Relaxed structures from a DFT study of Si(OEt)4 adsorbed on bare monoclinic HfO2(-111)

They can include metastable forms and reference structures, such as a clean host or a free molecule. Learned potentials proposed many of the starting structures, and made any amorphous part.

A slab (C8H20Hf36O76Si), relaxed in r2SCAN+rVV10 with the first 36 atoms held:
141
Lattice="11.8704 0 0 -4.9449 11.0328 0 0 0 33" pbc="T T F"
O 7.925 3.174 5
O 2.319 6.852 5
O -3.286 10.529 5
O 10.59 0.415 5.448
O 4.985 4.093 5.448
O -0.62 7.771 5.448
O 4.385 0.5 5.553
O -1.22 4.177 5.553
O 5.045 7.855 5.553
O 8.164 0.628 5.949
Hf 9.442 2.306 5.904
O 2.559 4.306 5.949
Hf 3.837 5.984 5.904
O -3.046 7.983 5.949
Hf -1.768 9.662 5.904
O 1.771 1.988 6.135
O 8.036 5.665 6.135
O 2.431 9.343 6.135
Hf 3.791 2.556 6.16
Hf -1.815 6.234 6.16
Hf 4.451 9.911 6.16
Hf 6.25 0.095 6.445
Hf 0.579 0.316 6.425
Hf 0.645 3.773 6.445
Hf 6.844 3.994 6.425
Hf 6.91 7.45 6.445
Hf 1.239 7.671 6.425
O 5.826 2.099 6.943
O 0.221 5.776 6.943
O 6.486 9.454 6.943
O -0.571 2.208 7.154
O 5.695 5.886 7.154
O 0.089 9.564 7.154
O 8.513 3.061 7.492
O 2.908 6.738 7.492
O -2.697 10.416 7.492
O 3.733 2.877 8.128
O -1.878 6.575 8.14
O 4.396 10.24 8.122
O 6.625 0.181 8.493
O 1.03 3.848 8.499
O 7.306 7.528 8.503
O 0.232 0.256 8.736
O 6.5 3.947 8.729
O 0.884 7.623 8.733
Hf 5.484 2.02 9.026
Hf -0.135 5.712 9.043
Hf 6.161 9.37 9.035
O 4.215 0.429 9.244
O -1.387 4.103 9.198
O 4.881 7.785 9.211
Hf -0.285 2.229 9.264
Hf 5.982 5.917 9.268
Hf 0.374 9.597 9.298
Hf 8.543 3.542 9.492
O 4.03 5.349 9.549
Hf 2.931 7.221 9.487
Hf -2.674 10.862 9.52
O 9.64 1.674 9.555
O -1.568 9.022 9.576
Hf 8.37 0.08 9.717
Hf 2.764 3.761 9.723
Hf -2.822 7.431 9.789
O 2.424 9.199 10.035
O 1.775 1.815 10.057
O 8.032 5.523 10.08
O 7.214 1.917 10.266
O 1.615 5.606 10.266
O -3.99 9.264 10.3
O 4.533 2.919 10.627
O 5.161 10.262 10.607
O -1.087 6.549 10.664
O -0.258 2.684 11.276
O 5.975 6.324 11.283
O 0.372 10.016 11.319
O 8.828 3.529 11.587
O 3.22 7.238 11.604
O -2.392 10.895 11.706
O 8.034 0.005 11.815
O 2.419 3.692 11.8
O -3.13 7.376 11.916
Hf 1.421 1.769 12.322
Hf 7.622 2.007 12.312
Hf 7.67 5.462 12.349
Hf 2.001 5.679 12.312
Hf 2.049 9.131 12.341
Hf -3.658 9.363 12.426
O 0.174 0.113 12.625
Hf 4.469 3.281 12.58
O 6.276 8.807 12.635
Hf 5.088 10.563 12.572
O 6.509 3.8 12.678
Hf -1.112 6.806 12.713
O 0.896 7.438 12.681
O 5.705 1.515 12.823
O 0.1 5.099 12.83
Hf 5.047 7.145 12.836
Hf -1.2 3.408 12.859
Hf -0.488 10.928 12.941
O 9.463 1.598 13.241
O 3.853 5.28 13.232
O 3.284 1.781 13.282
O 9.522 5.235 13.303
O -1.615 8.948 13.303
O 3.922 9.03 13.339
O 0.341 2.568 13.778
O 6.59 6.325 13.769
O 1.084 10.016 13.777
O -3.595 9.036 14.642
O -1.309 7.313 14.922
Si -1.933 8.941 15.017
O -1.351 10.579 14.965
H 6.339 8.596 15.073
H 11.66 0.106 15.19
H 5.161 1.748 15.327
H 0.362 5.162 15.332
H 2.722 1.304 15.557
H -2.072 5.527 15.558
C 7.178 9.055 15.591
C -1.385 6.283 15.94
C 3.446 0.591 15.955
C 6.862 10.463 16.038
C 4.77 1.268 16.226
C -0.016 5.698 16.204
H 7.456 8.418 16.429
H 0.7 6.479 16.471
H 5.523 0.556 16.568
H 5.951 10.457 16.641
H -4.2 10.87 16.646
O -2.095 8.919 16.685
H -1.824 6.721 16.832
H 3.036 0.143 16.856
H 4.635 2.035 16.991
H -0.075 4.987 17.03
H -0.281 9.735 17.278
H -0.478 8.027 17.625
C -1.011 8.984 17.599
C -1.545 9.309 18.976
H -2.054 10.275 18.98
H -2.261 8.549 19.293
H -0.732 9.344 19.703

A slab (C8H20Hf36O76Si), relaxed in r2SCAN+rVV10 with the first 36 atoms held:
141
Lattice="11.8704 0 0 -4.9449 11.0328 0 0 0 33" pbc="T T F"
O 7.925 3.174 5
O 2.319 6.852 5
O -3.286 10.529 5
O 10.59 0.415 5.448
O 4.985 4.093 5.448
O -0.62 7.771 5.448
O 4.385 0.5 5.553
O -1.22 4.177 5.553
O 5.045 7.855 5.553
O 8.164 0.628 5.949
Hf 9.442 2.306 5.904
O 2.559 4.306 5.949
Hf 3.837 5.984 5.904
O -3.046 7.983 5.949
Hf -1.768 9.662 5.904
O 1.771 1.988 6.135
O 8.036 5.665 6.135
O 2.431 9.343 6.135
Hf 3.791 2.556 6.16
Hf -1.815 6.234 6.16
Hf 4.451 9.911 6.16
Hf 6.25 0.095 6.445
Hf 0.579 0.316 6.425
Hf 0.645 3.773 6.445
Hf 6.844 3.994 6.425
Hf 6.91 7.45 6.445
Hf 1.239 7.671 6.425
O 5.826 2.099 6.943
O 0.221 5.776 6.943
O 6.486 9.454 6.943
O -0.571 2.208 7.154
O 5.695 5.886 7.154
O 0.089 9.564 7.154
O 8.513 3.061 7.492
O 2.908 6.738 7.492
O -2.697 10.416 7.492
O 3.734 2.89 8.12
O -1.869 6.56 8.131
O 4.393 10.257 8.135
O 6.643 0.17 8.5
O 1.022 3.863 8.495
O 7.3 7.525 8.498
O 0.226 0.268 8.738
O 6.496 3.941 8.733
O 0.893 7.624 8.729
Hf 5.5 2.018 9.03
Hf -0.12 5.7 9.029
Hf 6.137 9.387 9.038
O 4.221 0.43 9.21
O -1.393 4.108 9.223
O 4.877 7.781 9.182
Hf -0.289 2.247 9.299
Hf 5.982 5.914 9.269
Hf 0.379 9.594 9.271
Hf 8.538 3.514 9.517
Hf 2.939 7.226 9.492
Hf -2.671 10.895 9.488
O 9.649 1.667 9.593
O 4.037 5.359 9.567
O -1.572 9.024 9.553
Hf 2.767 3.769 9.713
Hf -2.837 7.435 9.729
Hf 8.385 0.073 9.777
O 1.761 1.846 10.037
O 8.038 5.497 10.061
O 2.427 9.2 10.068
O 7.223 1.915 10.272
O 1.611 5.604 10.272
O -3.983 9.274 10.265
O 4.496 2.91 10.597
O -1.072 6.582 10.642
O 5.168 10.201 10.651
O -0.28 2.72 11.32
O 6.015 6.4 11.278
O 0.38 9.998 11.29
O 3.224 7.232 11.599
O -2.36 10.918 11.604
O 8.825 3.549 11.698
O 2.433 3.694 11.81
O -3.18 7.367 11.812
O 8.07 0.017 11.893
Hf 1.412 1.778 12.3
Hf 7.692 5.451 12.326
Hf 2.019 5.696 12.317
Hf -3.595 9.36 12.307
Hf 7.551 2.02 12.393
Hf 2.076 9.144 12.356
O 0.226 0.107 12.527
O 5.612 1.457 12.609
Hf 4.429 3.216 12.562
O 6.43 3.806 12.597
Hf -1.137 6.944 12.602
O 0.9 7.479 12.681
Hf 5.165 10.494 12.684
Hf -0.542 10.829 12.843
O 0.109 5.183 12.867
Hf 5.074 7.108 12.872
O 6.387 8.802 12.876
Hf -1.131 3.553 12.97
O 3.86 5.291 13.237
O -1.741 8.954 13.231
O 9.525 1.578 13.275
O 3.262 1.682 13.335
O -2.323 5.43 13.311
O 3.929 8.947 13.332
O 0.444 2.629 13.77
O 6.607 6.253 13.778
O 1.004 10.018 13.779
O 7.631 1.881 14.584
O 10.277 0.085 14.86
H 5.669 2.308 14.906
H -3.904 9.961 14.903
Si 9.3 1.528 15.007
O 10.044 3.035 15.143
H 6.964 4.441 15.308
H 0.912 0.636 15.389
H -0.339 5.309 15.434
C 6.592 2.313 15.492
C -4.275 10.643 15.673
H 5.821 9.427 15.923
C 6.106 10.482 15.898
C 6.866 3.675 16.08
H -1.941 5.48 16.175
H 6.47 1.558 16.264
H -0.129 3.012 16.302
C -1.109 3.497 16.311
C -0.967 4.999 16.271
H 2.498 10.883 16.331
O 8.952 1.263 16.624
H -3.744 10.388 16.592
H 7.767 3.654 16.695
H 6.025 3.957 16.719
H 5.835 10.948 16.844
C 8.228 0.11 17.054
H 3.947 10.274 17.101
H 10.202 3.172 17.188
H -0.492 5.339 17.193
C 7.647 0.376 18.424
H 6.97 1.233 18.406
H 2.149 10.537 18.778
H 8.445 0.593 19.136

A slab (C8H20Hf36O76Si), relaxed in r2SCAN+rVV10 with the first 36 atoms held:
141
Lattice="11.8704 0 0 -4.9449 11.0328 0 0 0 33" pbc="T T F"
O 7.925 3.174 5
O 2.319 6.852 5
O -3.286 10.529 5
O 10.59 0.415 5.448
O 4.985 4.093 5.448
O -0.62 7.771 5.448
O 4.385 0.5 5.553
O -1.22 4.177 5.553
O 5.045 7.855 5.553
O 8.164 0.628 5.949
Hf 9.442 2.306 5.904
O 2.559 4.306 5.949
Hf 3.837 5.984 5.904
O -3.046 7.983 5.949
Hf -1.768 9.662 5.904
O 1.771 1.988 6.135
O 8.036 5.665 6.135
O 2.431 9.343 6.135
Hf 3.791 2.556 6.16
Hf -1.815 6.234 6.16
Hf 4.451 9.911 6.16
Hf 6.25 0.095 6.445
Hf 0.579 0.316 6.425
Hf 0.645 3.773 6.445
Hf 6.844 3.994 6.425
Hf 6.91 7.45 6.445
Hf 1.239 7.671 6.425
O 5.826 2.099 6.943
O 0.221 5.776 6.943
O 6.486 9.454 6.943
O -0.571 2.208 7.154
O 5.695 5.886 7.154
O 0.089 9.564 7.154
O 8.513 3.061 7.492
O 2.908 6.738 7.492
O -2.697 10.416 7.492
O 3.73 2.896 8.137
O -1.872 6.563 8.121
O 4.395 10.232 8.13
O 6.637 0.17 8.498
O 1.038 3.848 8.501
O 7.286 7.538 8.495
O 0.233 0.268 8.728
O 6.491 3.946 8.734
O 0.89 7.615 8.734
Hf 5.474 2.034 9.04
Hf -0.105 5.694 9.032
Hf 6.144 9.376 9.029
O 4.218 0.427 9.197
O -1.382 4.106 9.214
O 4.875 7.784 9.237
Hf -0.281 2.238 9.27
Hf 5.975 5.921 9.3
Hf 0.376 9.588 9.268
O 9.637 1.668 9.548
Hf 8.539 3.54 9.485
Hf 2.931 7.189 9.518
Hf -2.667 10.901 9.492
O 4.038 5.345 9.579
O -1.571 9.034 9.56
Hf 8.372 0.079 9.726
Hf -2.839 7.442 9.715
Hf 2.78 3.752 9.783
O 8.025 5.521 10.04
O 1.768 1.843 10.07
O 2.432 9.173 10.058
O 7.227 1.923 10.262
O 1.615 5.589 10.28
O -3.995 9.278 10.271
O -1.107 6.589 10.601
O 5.194 10.266 10.637
O 4.524 2.873 10.656
O -0.287 2.632 11.289
O 5.971 6.351 11.327
O 0.397 10.044 11.28
O 8.841 3.558 11.6
O -2.388 10.905 11.601
O 3.21 7.223 11.697
O 8.028 0.005 11.807
O -3.177 7.364 11.812
O 2.462 3.687 11.897
Hf 7.617 1.998 12.304
Hf 7.671 5.449 12.317
Hf 2.081 9.122 12.326
Hf -3.592 9.367 12.317
Hf 1.41 1.783 12.356
Hf 1.941 5.692 12.406
O 6.513 3.763 12.631
O 0.002 5.127 12.616
Hf -1.179 6.888 12.567
O 0.823 7.475 12.621
Hf 5.124 10.616 12.598
O 0.237 0.116 12.692
Hf 4.504 3.131 12.696
O 5.712 1.427 12.816
Hf -1.21 3.468 12.841
O 6.363 8.851 12.838
Hf -0.539 10.775 12.866
Hf 5.123 7.225 12.965
O 9.459 1.595 13.236
O -1.752 8.96 13.239
O 3.265 1.589 13.336
O 3.909 5.258 13.272
O -2.346 5.354 13.339
O 3.937 9.106 13.303
O 0.331 2.652 13.776
O 6.706 6.317 13.773
O 0.999 9.937 13.778
O 2.03 5.519 14.605
O 4.679 3.772 14.876
Si 3.705 5.215 15.016
H 0.05 5.768 15.002
O 4.432 6.743 15.11
H 1.169 8.038 15.248
H 5.915 1.35 15.268
H 6.673 3.758 15.315
H 5.881 9.072 15.378
C 0.994 5.893 15.542
H 2.879 2.349 15.84
C 5.742 3.445 15.8
H 1.36 3.182 16.085
C 1.17 7.302 16.054
H 4.271 9.205 16.11
C 5.772 1.975 16.151
H 6.145 6.783 16.245
C 5.255 8.748 16.212
C 5.154 7.243 16.264
H 0.994 5.174 16.358
C 2.248 2.812 16.598
O 3.413 5.024 16.643
H 2.097 7.388 16.622
H 4.856 1.664 16.652
H 5.61 4.06 16.692
H 0.339 7.541 16.724
H 6.609 1.79 16.828
H 5.719 9.103 17.134
H 4.614 6.913 17.15
H 1.928 2.03 17.293
C 2.978 3.889 17.384
H 3.847 3.451 17.89
H 2.321 4.276 18.172

The free adsorbate (C8H20O4Si), relaxed in r2SCAN+rVV10:
33
C8H20O4Si
Si 0.096 -0.216 -0.43
C 1.618 3.414 -0.656
C 0.488 2.418 -0.545
O 1.025 1.099 -0.63
H 2.143 3.287 -1.603
H 2.334 3.272 0.155
H 1.231 4.434 -0.604
H -0.24 2.564 -1.351
H -0.042 2.544 0.408
C -3.197 0.933 -0.592
C -2.56 -0.364 -1.039
O -1.197 -0.165 -1.408
H -4.254 0.779 -0.364
H -2.703 1.308 0.306
H -3.119 1.687 -1.377
H -2.627 -1.114 -0.245
H -3.067 -0.759 -1.924
C 1.796 -3.688 -1.209
C 0.645 -2.789 -0.824
O 1.105 -1.44 -0.782
H 2.185 -3.406 -2.187
H 2.604 -3.603 -0.482
H 1.47 -4.728 -1.248
H -0.171 -2.875 -1.551
H 0.246 -3.075 0.158
C 0.785 0.709 2.84
C 0.316 -0.593 2.226
O -0.507 -0.362 1.082
H -0.07 1.333 3.105
H 1.363 0.514 3.745
H 1.416 1.258 2.141
H 1.175 -1.216 1.947
H -0.288 -1.159 2.939
